Relaxed structures from a DFT study of B at the coincidence interface of Ru(0001) with Ta-terminated WC-type TaN(0001)

They can include metastable forms and reference structures, such as a clean host or a free molecule. Learned potentials proposed many of the starting structures, and made any amorphous part.

A periodic cell (BN39Ru96Ta52), relaxed in r2SCAN with the first 42 atoms held:
188
Lattice="10.8172 0 0 -5.4086 9.368 0 -5.4086 3.1227 23.8692" pbc="T T T"
Ru -0.046 1.542 0.071
Ru 8.016 1.461 0.108
Ru 2.66 1.69 0.108
Ru -1.348 3.868 0.1
Ru 1.404 4 0.096
Ru -2.651 6.147 0.096
Ru -0.004 6.244 0.089
Ru 5.537 6.213 0.108
Ru 2.725 6.268 0.1
Ru -4.056 8.632 0.071
Ru -1.39 8.596 0.1
Ru 1.235 8.585 0.096
Ru 4.089 8.559 0.071
Ru 5.303 1.584 0.248
Ru 6.787 3.802 0.248
Ru 4.124 3.978 0.248
N 0.848 2.87 20.222
N -6.237 6.509 20.219
N -3.352 7.193 20.222
N 2.492 8.669 20.222
N -5.413 9.367 20.196
N -2.526 10.082 20.219
N -7.475 11.509 20.219
N 3.747 3.616 20.254
N -4.156 4.309 20.254
N -1.231 5.017 20.259
N 1.672 5.795 20.259
N -0.453 7.92 20.259
N 0.396 10.807 20.254
Ta 5.404 3.121 21.706
Ta -2.441 3.787 21.707
Ta 0.52 4.522 21.709
Ta 3.342 5.363 21.707
Ta -4.619 5.99 21.709
Ta -1.757 6.651 21.709
Ta 1.225 7.559 21.709
Ta -6.657 8.221 21.673
Ta -3.798 8.862 21.673
Ta -0.914 9.583 21.707
Ta -8.734 10.367 21.709
Ta -5.783 11.017 21.673
Ta -2.886 11.743 21.709
Ru -1.383 2.304 2.246
Ru -0.006 4.676 2.22
Ru -1.361 7.03 2.22
Ru 1.355 7.026 2.22
Ru 4.098 7.021 2.246
Ru -5.413 9.367 2.232
Ru -2.727 9.408 2.246
Ru 1.317 2.35 2.257
Ru 6.752 2.296 2.315
Ru 4.017 2.368 2.315
Ru -2.695 4.663 2.267
Ru 2.71 4.703 2.267
Ru 5.447 4.701 2.315
Ru -4.038 7.047 2.259
Ru 2.708 9.336 2.258
Ru -0.027 9.365 2.266
Ru -0.003 6.243 4.329
Ru 8.111 1.538 4.376
Ru -0.013 1.557 4.363
Ru 2.681 1.569 4.375
Ru 5.394 1.56 4.398
Ru -1.356 3.889 4.359
Ru 1.341 3.902 4.358
Ru 4.059 3.912 4.399
Ru 6.763 3.891 4.4
Ru -2.703 6.249 4.358
Ru 2.713 6.25 4.359
Ru 5.422 6.257 4.377
Ru -4.057 8.596 4.363
Ru -1.366 8.592 4.358
Ru 1.351 8.578 4.358
Ru 4.06 8.578 4.363
Ru -1.368 2.328 6.527
Ru 1.331 2.335 6.535
Ru 4.049 2.337 6.537
Ru 6.763 2.339 6.537
Ru -2.715 4.695 6.492
Ru -0.019 4.67 6.489
Ru 2.694 4.67 6.492
Ru 5.405 4.688 6.536
Ru -4.055 7.043 6.534
Ru -1.357 7.045 6.489
Ru 1.368 7.017 6.489
Ru 4.07 7.02 6.528
Ru -5.412 9.367 6.524
Ru -2.711 9.383 6.528
Ru 0.012 9.369 6.492
Ru 2.715 9.354 6.535
Ru -0.003 6.243 8.543
Ru -1.421 3.889 8.597
Ru 1.325 3.886 8.601
Ru 2.747 6.192 8.598
Ru -2.708 6.273 8.6
Ru -1.332 8.65 8.598
Ru 1.375 8.572 8.601
Ru -0.032 1.549 8.653
Ru 8.109 1.531 8.663
Ru 2.678 1.574 8.663
Ru 5.416 1.559 8.654
Ru 4.048 3.893 8.654
Ru 6.753 3.911 8.654
Ru 5.431 6.256 8.662
Ru -4.054 8.616 8.652
Ru 4.077 8.567 8.652
Ru -0.07 4.626 10.61
Ru 1.432 6.994 10.61
Ru -1.37 7.11 10.61
Ru -1.433 2.356 10.81
Ru 1.236 2.387 10.847
Ru 4.088 2.361 10.808
Ru 6.723 2.361 10.809
Ru 2.671 4.583 10.776
Ru 5.405 4.643 10.808
Ru -2.777 4.758 10.775
Ru 4.081 6.948 10.811
Ru -3.961 7.099 10.845
Ru 2.718 9.245 10.846
Ru -5.41 9.367 10.825
Ru -2.653 9.426 10.811
Ru 0.099 9.388 10.778
B -0.003 6.244 11.83
Ta 2.54 2.362 13.081
Ta 5.405 3.122 13.096
Ta -2.449 3.792 13.078
Ta 0.534 4.461 13.111
Ta 3.342 5.352 13.078
Ta -4.638 5.983 13.081
Ta -1.816 6.67 13.11
Ta 1.271 7.601 13.111
Ta -6.646 8.214 13.093
Ta -3.799 8.875 13.093
Ta -0.904 9.589 13.079
Ta 2.087 10.388 13.081
Ta -5.794 11.009 13.094
N 3.749 3.611 14.54
N -4.161 4.311 14.54
N -1.239 5.019 14.539
N 1.675 5.787 14.539
N -0.447 7.926 14.539
N 0.4 10.811 14.54
N -2.063 2.144 14.57
N 0.85 2.848 14.578
N 4.576 6.511 14.57
N -3.372 7.202 14.578
N 2.509 8.682 14.578
N -5.413 9.367 14.587
N -2.525 10.077 14.57
Ta 2.498 2.402 15.965
Ta 5.405 3.121 15.961
Ta -2.494 3.836 15.959
Ta 0.421 4.565 15.961
Ta 3.326 5.292 15.959
Ta -4.582 5.998 15.964
Ta -1.67 6.716 15.961
Ta 1.238 7.451 15.962
Ta -6.662 8.172 15.968
Ta -3.753 8.882 15.968
Ta -0.844 9.604 15.959
Ta 2.072 10.332 15.964
Ta -5.822 11.046 15.968
N 0.836 2.889 17.397
N 3.743 3.609 17.398
N -4.16 4.316 17.398
N -1.246 5.04 17.396
N 1.66 5.771 17.396
N -6.245 6.483 17.395
N -3.33 7.194 17.398
N -0.426 7.922 17.396
N 2.482 8.65 17.397
N -5.413 9.367 17.393
N -2.499 10.088 17.395
N 0.405 10.807 17.398
N -7.494 11.53 17.395
Ta 5.405 3.121 18.836
Ta -2.493 3.835 18.832
Ta 0.421 4.567 18.836
Ta 3.327 5.293 18.832
Ta -4.577 5.997 18.83
Ta -1.669 6.715 18.836
Ta 1.236 7.45 18.836
Ta -6.664 8.169 18.818
Ta -3.749 8.882 18.818
Ta -0.846 9.604 18.832
Ta -8.748 10.328 18.83
Ta -5.824 11.05 18.818
Ta -2.912 11.775 18.83

A periodic cell (BN39Ru96Ta52), relaxed in r2SCAN with the first 42 atoms held:
188
Lattice="10.8172 0 0 -5.4086 9.368 0 -5.4086 3.1227 23.8692" pbc="T T T"
Ru -0.046 1.542 0.071
Ru 8.016 1.461 0.108
Ru 2.66 1.69 0.108
Ru -1.348 3.868 0.1
Ru 1.404 4 0.096
Ru -2.651 6.147 0.096
Ru -0.004 6.244 0.089
Ru 5.537 6.213 0.108
Ru 2.725 6.268 0.1
Ru -4.056 8.632 0.071
Ru -1.39 8.596 0.1
Ru 1.235 8.585 0.096
Ru 4.089 8.559 0.071
Ru 5.303 1.584 0.248
Ru 6.787 3.802 0.248
Ru 4.124 3.978 0.248
N 0.848 2.87 20.222
N -6.237 6.509 20.219
N -3.352 7.193 20.222
N 2.492 8.669 20.222
N -5.413 9.367 20.196
N -2.526 10.082 20.219
N -7.475 11.509 20.219
N 3.747 3.616 20.254
N -4.156 4.309 20.254
N -1.231 5.017 20.259
N 1.672 5.795 20.259
N -0.453 7.92 20.259
N 0.396 10.807 20.254
Ta 5.404 3.121 21.706
Ta -2.441 3.787 21.707
Ta 0.52 4.522 21.709
Ta 3.342 5.363 21.707
Ta -4.619 5.99 21.709
Ta -1.757 6.651 21.709
Ta 1.225 7.559 21.709
Ta -6.657 8.221 21.673
Ta -3.798 8.862 21.673
Ta -0.914 9.583 21.707
Ta -8.734 10.367 21.709
Ta -5.783 11.017 21.673
Ta -2.886 11.743 21.709
Ru -1.39 2.298 2.244
Ru -0.013 4.67 2.215
Ru -1.368 7.021 2.213
Ru 1.346 7.019 2.216
Ru 4.088 7.015 2.245
Ru -5.422 9.359 2.232
Ru -2.735 9.4 2.244
Ru 1.308 2.342 2.255
Ru 6.743 2.29 2.316
Ru 4.008 2.359 2.32
Ru -2.703 4.657 2.265
Ru 2.704 4.694 2.268
Ru 5.438 4.694 2.32
Ru -4.046 7.039 2.254
Ru 2.699 9.329 2.254
Ru -0.035 9.358 2.264
Ru -0.019 6.229 4.33
Ru -1.379 8.576 4.35
Ru -0.03 1.542 4.359
Ru 5.381 1.54 4.398
Ru 8.098 1.525 4.37
Ru 2.667 1.552 4.374
Ru -1.372 3.881 4.356
Ru 1.325 3.896 4.354
Ru 4.041 3.902 4.391
Ru 6.752 3.884 4.401
Ru -2.717 6.232 4.353
Ru 2.69 6.236 4.357
Ru 5.409 6.245 4.375
Ru -4.07 8.581 4.36
Ru 1.331 8.563 4.352
Ru 4.045 8.566 4.361
Ru -1.388 2.308 6.519
Ru 1.309 2.318 6.496
Ru 4.024 2.314 6.526
Ru 6.749 2.32 6.51
Ru -2.735 4.674 6.519
Ru -0.044 4.653 6.495
Ru 2.666 4.658 6.51
Ru 5.385 4.673 6.53
Ru -4.077 7.019 6.53
Ru -1.378 7.021 6.488
Ru 1.337 6.996 6.494
Ru 4.045 7.004 6.503
Ru -5.435 9.348 6.521
Ru -0.012 9.343 6.511
Ru 2.691 9.336 6.524
Ru -2.732 9.358 6.521
Ru -0.056 1.525 8.642
Ru 2.634 1.545 8.645
Ru 5.417 1.524 8.629
Ru 8.082 1.501 8.646
Ru 1.267 3.845 8.612
Ru -1.433 3.861 8.616
Ru 4.018 3.87 8.623
Ru -0.037 6.215 8.557
Ru 2.698 6.211 8.602
Ru -2.733 6.257 8.612
Ru 1.353 8.531 8.606
Ru 4.049 8.549 8.643
Ru -4.083 8.588 8.645
Ru -1.364 8.599 8.596
Ru 6.724 3.88 8.656
Ru 5.396 6.241 8.661
Ru -1.314 7.061 10.631
Ru 4.058 2.136 10.697
Ru -0.156 4.693 10.672
Ru 2.503 4.687 10.665
Ru 1.309 6.885 10.679
Ru -1.472 2.3 10.811
Ru 1.232 2.336 10.811
Ru 6.716 2.342 10.815
Ru -2.797 4.731 10.767
Ru 5.441 4.677 10.769
Ru 4.03 6.944 10.816
Ru -4.02 7.043 10.807
Ru 2.681 9.231 10.809
Ru 0.059 9.326 10.757
Ru -5.44 9.354 10.843
Ru -2.693 9.389 10.811
B 3.873 3.771 11.756
Ta 2.544 2.417 13.116
Ta -2.402 3.802 13.073
Ta 0.546 4.563 13.082
Ta 3.357 5.381 13.147
Ta -4.594 6.009 13.094
Ta -1.73 6.661 13.069
Ta 1.239 7.599 13.078
Ta -6.633 8.24 13.085
Ta -3.785 8.874 13.089
Ta -0.885 9.61 13.085
Ta 2.114 10.373 13.07
Ta -5.762 11.047 13.086
Ta 5.439 3.137 13.153
N -1.206 5.037 14.529
N -0.436 7.934 14.526
N -2.045 2.157 14.562
N 0.867 2.885 14.567
N 3.768 3.626 14.612
N -4.133 4.318 14.556
N 1.683 5.817 14.55
N 4.593 6.529 14.582
N -3.338 7.202 14.555
N 2.512 8.688 14.561
N -5.399 9.383 14.577
N -2.514 10.097 14.564
N 0.418 10.813 14.56
Ta 2.507 2.417 15.977
Ta 5.421 3.129 15.985
Ta -2.476 3.845 15.958
Ta 0.435 4.58 15.957
Ta 3.342 5.308 15.983
Ta -4.563 6.008 15.966
Ta -1.656 6.727 15.951
Ta 1.249 7.464 15.956
Ta -6.649 8.185 15.966
Ta -3.739 8.893 15.962
Ta -0.836 9.614 15.96
Ta 2.084 10.338 15.96
Ta -5.81 11.061 15.963
N 0.842 2.898 17.398
N 3.752 3.616 17.414
N -4.147 4.325 17.404
N -1.236 5.048 17.395
N 1.667 5.782 17.402
N -6.231 6.495 17.401
N -3.319 7.203 17.393
N -0.419 7.93 17.395
N 2.491 8.657 17.394
N -5.403 9.376 17.39
N -2.492 10.095 17.397
N 0.415 10.811 17.403
N -7.484 11.536 17.393
Ta 5.41 3.124 18.843
Ta -2.487 3.839 18.832
Ta 0.425 4.572 18.837
Ta 3.331 5.298 18.839
Ta -4.571 6.002 18.831
Ta -1.664 6.719 18.834
Ta 1.24 7.455 18.835
Ta -6.659 8.174 18.817
Ta -3.745 8.885 18.816
Ta -0.841 9.607 18.832
Ta -8.743 10.331 18.829
Ta -5.82 11.053 18.817
Ta -2.909 11.778 18.834

A periodic cell (BN39Ru96Ta52), relaxed in r2SCAN with the first 42 atoms held:
188
Lattice="10.8172 0 0 -5.4086 9.368 0 -5.4086 3.1227 23.8692" pbc="T T T"
Ru -0.046 1.542 0.071
Ru 8.016 1.461 0.108
Ru 2.66 1.69 0.108
Ru -1.348 3.868 0.1
Ru 1.404 4 0.096
Ru -2.651 6.147 0.096
Ru -0.004 6.244 0.089
Ru 5.537 6.213 0.108
Ru 2.725 6.268 0.1
Ru -4.056 8.632 0.071
Ru -1.39 8.596 0.1
Ru 1.235 8.585 0.096
Ru 4.089 8.559 0.071
Ru 5.303 1.584 0.248
Ru 6.787 3.802 0.248
Ru 4.124 3.978 0.248
N 0.848 2.87 20.222
N -6.237 6.509 20.219
N -3.352 7.193 20.222
N 2.492 8.669 20.222
N -5.413 9.367 20.196
N -2.526 10.082 20.219
N -7.475 11.509 20.219
N 3.747 3.616 20.254
N -4.156 4.309 20.254
N -1.231 5.017 20.259
N 1.672 5.795 20.259
N -0.453 7.92 20.259
N 0.396 10.807 20.254
Ta 5.404 3.121 21.706
Ta -2.441 3.787 21.707
Ta 0.52 4.522 21.709
Ta 3.342 5.363 21.707
Ta -4.619 5.99 21.709
Ta -1.757 6.651 21.709
Ta 1.225 7.559 21.709
Ta -6.657 8.221 21.673
Ta -3.798 8.862 21.673
Ta -0.914 9.583 21.707
Ta -8.734 10.367 21.709
Ta -5.783 11.017 21.673
Ta -2.886 11.743 21.709
Ru -1.374 2.333 2.245
Ru -0.001 4.703 2.218
Ru 4.104 7.047 2.246
Ru -1.357 7.055 2.216
Ru 1.359 7.052 2.218
Ru -5.405 9.394 2.234
Ru -2.722 9.437 2.245
Ru 6.757 2.322 2.317
Ru 1.324 2.379 2.257
Ru 4.024 2.396 2.319
Ru -2.691 4.689 2.264
Ru 2.716 4.73 2.267
Ru 5.452 4.727 2.315
Ru -4.032 7.075 2.256
Ru -0.021 9.392 2.265
Ru 2.715 9.364 2.257
Ru 0.001 6.297 4.334
Ru 2.718 6.301 4.35
Ru -0.002 1.611 4.365
Ru 2.69 1.622 4.379
Ru 5.402 1.613 4.402
Ru 8.124 1.597 4.374
Ru -1.347 3.941 4.358
Ru 6.78 3.942 4.402
Ru 1.351 3.957 4.359
Ru 4.063 3.962 4.401
Ru -2.689 6.296 4.355
Ru 5.436 6.306 4.372
Ru -4.046 8.648 4.362
Ru -1.356 8.643 4.352
Ru 1.355 8.632 4.351
Ru 4.075 8.631 4.361
Ru -1.347 2.412 6.527
Ru 1.348 2.425 6.54
Ru 4.057 2.423 6.548
Ru 6.779 2.412 6.543
Ru -0.003 4.749 6.479
Ru -2.691 4.765 6.521
Ru 2.704 4.75 6.509
Ru 5.418 4.75 6.511
Ru -4.027 7.117 6.525
Ru -1.347 7.129 6.494
Ru 1.37 7.103 6.479
Ru 4.093 7.098 6.503
Ru -5.386 9.447 6.523
Ru 2.735 9.439 6.495
Ru -2.693 9.462 6.53
Ru 0.008 9.455 6.51
Ru -0.02 6.33 8.526
Ru -1.364 3.991 8.631
Ru 1.32 4.004 8.632
Ru 2.75 6.325 8.568
Ru 5.483 6.313 8.595
Ru -2.67 6.384 8.623
Ru -1.328 8.739 8.627
Ru 1.392 8.715 8.56
Ru 4.114 8.675 8.626
Ru 8.139 1.627 8.66
Ru 0.002 1.655 8.66
Ru 2.691 1.685 8.669
Ru 5.421 1.68 8.672
Ru 4.046 4.011 8.67
Ru 6.779 4.002 8.651
Ru -4.025 8.704 8.652
Ru 1.293 7.172 10.512
Ru -0.103 4.883 10.71
Ru 4.267 7.14 10.668
Ru -1.234 7.237 10.708
Ru -1.403 2.465 10.817
Ru 1.27 2.519 10.824
Ru 6.776 2.499 10.811
Ru 5.446 4.741 10.792
Ru 2.644 4.807 10.761
Ru -2.724 4.853 10.777
Ru -3.923 7.19 10.842
Ru 2.746 9.377 10.79
Ru -5.368 9.465 10.848
Ru 0.126 9.514 10.774
Ru -2.658 9.565 10.817
Ru 4.075 2.524 10.867
B 2.716 6.694 11.811
Ta 2.512 2.282 13.09
Ta 5.456 3.022 13.109
Ta -2.444 3.753 13.079
Ta 0.528 4.427 13.087
Ta -4.602 5.94 13.065
Ta -1.759 6.588 13.088
Ta 1.092 7.487 13.092
Ta -6.683 8.168 13.09
Ta -3.8 8.807 13.091
Ta -0.939 9.526 13.078
Ta 2.067 10.31 13.083
Ta -5.795 10.971 13.086
Ta 3.453 5.128 13.167
N -4.152 4.258 14.54
N -1.232 4.962 14.539
N 1.658 5.7 14.546
N 2.46 8.609 14.541
N -2.075 2.094 14.559
N 0.844 2.802 14.572
N 3.746 3.515 14.594
N 4.57 6.45 14.559
N -3.359 7.145 14.566
N -0.488 7.861 14.568
N -5.427 9.312 14.568
N -2.533 10.018 14.583
N 0.385 10.746 14.555
Ta 2.488 2.349 15.974
Ta 5.404 3.073 15.973
Ta -2.498 3.789 15.958
Ta 0.415 4.518 15.961
Ta 3.319 5.243 15.979
Ta -4.584 5.955 15.958
Ta -1.682 6.669 15.964
Ta 1.226 7.397 15.956
Ta -6.677 8.123 15.957
Ta -3.763 8.834 15.965
Ta -0.857 9.556 15.967
Ta 2.061 10.279 15.959
Ta -5.834 11.001 15.962
N 0.829 2.855 17.398
N 3.741 3.573 17.409
N -4.163 4.287 17.398
N -1.251 5.007 17.399
N 1.655 5.74 17.399
N -6.248 6.455 17.394
N -3.337 7.163 17.395
N -0.432 7.888 17.401
N 2.476 8.614 17.389
N -5.422 9.333 17.388
N -2.507 10.053 17.4
N 0.401 10.773 17.402
N -7.5 11.495 17.392
Ta 5.403 3.105 18.84
Ta -2.496 3.819 18.831
Ta 0.417 4.55 18.837
Ta 3.325 5.277 18.836
Ta -4.579 5.982 18.829
Ta -1.671 6.697 18.838
Ta 1.233 7.434 18.835
Ta -6.668 8.153 18.814
Ta -3.754 8.865 18.817
Ta -0.848 9.586 18.835
Ta -8.751 10.311 18.828
Ta -5.828 11.032 18.816
Ta -2.916 11.758 18.833

A periodic cell (BN39Ru95Ta52), relaxed in r2SCAN with the first 42 atoms held:
187
Lattice="10.8172 0 0 -5.4086 9.368 0 -5.4086 3.1227 23.8692" pbc="T T T"
Ru -0.046 1.542 0.071
Ru 8.016 1.461 0.108
Ru 2.66 1.69 0.108
Ru -1.348 3.868 0.1
Ru 1.404 4 0.096
Ru -2.651 6.147 0.096
Ru -0.004 6.244 0.089
Ru 5.537 6.213 0.108
Ru 2.725 6.268 0.1
Ru -4.056 8.632 0.071
Ru -1.39 8.596 0.1
Ru 1.235 8.585 0.096
Ru 4.089 8.559 0.071
Ru 5.303 1.584 0.248
Ru 6.787 3.802 0.248
Ru 4.124 3.978 0.248
N 0.848 2.87 20.222
N -6.237 6.509 20.219
N -3.352 7.193 20.222
N 2.492 8.669 20.222
N -5.413 9.367 20.196
N -2.526 10.082 20.219
N -7.475 11.509 20.219
N 3.747 3.616 20.254
N -4.156 4.309 20.254
N -1.231 5.017 20.259
N 1.672 5.795 20.259
N -0.453 7.92 20.259
N 0.396 10.807 20.254
Ta 5.404 3.121 21.706
Ta -2.441 3.787 21.707
Ta 0.52 4.522 21.709
Ta 3.342 5.363 21.707
Ta -4.619 5.99 21.709
Ta -1.757 6.651 21.709
Ta 1.225 7.559 21.709
Ta -6.657 8.221 21.673
Ta -3.798 8.862 21.673
Ta -0.914 9.583 21.707
Ta -8.734 10.367 21.709
Ta -5.783 11.017 21.673
Ta -2.886 11.743 21.709
Ru 0.02 4.671 2.234
Ru -1.335 7.023 2.226
Ru 1.381 7.021 2.228
Ru -5.385 9.358 2.247
Ru -1.354 2.297 2.251
Ru 1.343 2.341 2.27
Ru 6.779 2.291 2.325
Ru 4.045 2.362 2.33
Ru -2.67 4.657 2.279
Ru 2.737 4.699 2.272
Ru 5.473 4.692 2.33
Ru -4.01 7.038 2.271
Ru 4.125 7.013 2.259
Ru 2.735 9.33 2.27
Ru -2.699 9.398 2.26
Ru 0.002 9.359 2.277
Ru 0.037 1.542 4.388
Ru 5.447 1.543 4.418
Ru 8.156 1.524 4.39
Ru 2.733 1.552 4.39
Ru -1.303 3.88 4.372
Ru 1.395 3.895 4.37
Ru 4.114 3.9 4.417
Ru 6.82 3.881 4.417
Ru -2.644 6.237 4.382
Ru 0.049 6.232 4.351
Ru 2.759 6.235 4.385
Ru 5.474 6.244 4.4
Ru -4.005 8.582 4.388
Ru -1.313 8.577 4.379
Ru 1.398 8.563 4.375
Ru 4.108 8.566 4.389
Ru -1.294 2.303 6.517
Ru 1.411 2.318 6.541
Ru -2.626 4.681 6.535
Ru 0.067 4.66 6.518
Ru 2.785 4.66 6.519
Ru -1.275 7.02 6.522
Ru 1.429 6.991 6.533
Ru -5.34 9.35 6.545
Ru 0.083 9.344 6.549
Ru 4.121 2.319 6.557
Ru 6.844 2.33 6.567
Ru 5.5 4.668 6.559
Ru -3.964 7.015 6.557
Ru 4.145 6.995 6.552
Ru 2.776 9.332 6.557
Ru -2.632 9.361 6.553
Ru -1.251 3.862 8.621
Ru 1.414 3.884 8.616
Ru 0.097 6.184 8.627
Ru 2.845 6.183 8.647
Ru 0.053 1.518 8.675
Ru 5.51 1.546 8.665
Ru 8.197 1.503 8.68
Ru 2.754 1.558 8.679
Ru 4.176 3.858 8.66
Ru 6.905 3.917 8.712
Ru 5.546 6.222 8.681
Ru -2.583 6.27 8.672
Ru 1.459 8.507 8.659
Ru 4.16 8.538 8.672
Ru -3.963 8.579 8.676
Ru -1.249 8.605 8.653
B 0.018 4.401 10.365
Ru 2.834 4.531 10.75
Ru -1.354 2.332 10.817
Ru 4.213 2.282 10.831
Ru 6.829 2.33 10.801
Ru 1.265 2.453 10.823
Ru 1.482 6.728 10.754
Ru 4.237 6.934 10.823
Ru -3.848 7.057 10.841
Ru -1.088 7.123 10.756
Ru 2.785 9.198 10.845
Ru -5.324 9.33 10.846
Ru -2.576 9.413 10.827
Ru 0.199 9.407 10.787
Ru 5.526 4.612 10.874
Ru -2.253 4.793 10.853
Ta 0.313 4.586 12.825
Ta 2.456 2.411 13.059
Ta 5.325 3.125 13.101
Ta -2.591 3.793 13.093
Ta 3.244 5.415 13.058
Ta -4.69 6.024 13.081
Ta -1.862 6.694 13.093
Ta 1.141 7.551 13.07
Ta -6.715 8.226 13.095
Ta -3.834 8.883 13.089
Ta -0.95 9.59 13.073
Ta 2.029 10.363 13.071
Ta -5.827 11.016 13.084
N 0.787 2.905 14.482
N 3.683 3.644 14.521
N -1.321 5.038 14.489
N 1.581 5.805 14.468
N -0.517 7.927 14.535
N 0.348 10.816 14.531
N -2.116 2.153 14.551
N -4.229 4.332 14.555
N 4.515 6.521 14.561
N -3.418 7.211 14.576
N 2.435 8.675 14.554
N -5.46 9.377 14.575
N -2.57 10.1 14.55
Ta 2.448 2.426 15.937
Ta 0.367 4.58 15.887
Ta 3.273 5.303 15.939
Ta 1.185 7.457 15.941
Ta -5.866 11.064 15.946
Ta 5.358 3.133 15.956
Ta -2.54 3.844 15.951
Ta -4.63 6.011 15.962
Ta -1.719 6.726 15.952
Ta -6.71 8.18 15.959
Ta -3.795 8.898 15.96
Ta -0.891 9.618 15.951
Ta 2.029 10.335 15.953
N 0.801 2.906 17.367
N 3.707 3.618 17.387
N -4.193 4.324 17.395
N -1.272 5.043 17.376
N 1.62 5.773 17.371
N -6.28 6.49 17.389
N -3.362 7.204 17.393
N -0.458 7.929 17.39
N 2.449 8.654 17.386
N -5.444 9.378 17.384
N -2.531 10.102 17.384
N 0.375 10.814 17.391
N -7.523 11.535 17.386
Ta 5.388 3.125 18.832
Ta -2.508 3.838 18.825
Ta 0.403 4.57 18.815
Ta 3.307 5.297 18.822
Ta -4.594 6.002 18.827
Ta -1.684 6.717 18.83
Ta 1.218 7.452 18.827
Ta -6.681 8.173 18.813
Ta -3.766 8.887 18.813
Ta -0.862 9.608 18.827
Ta -8.764 10.331 18.824
Ta -5.839 11.055 18.808
Ta -2.93 11.781 18.818
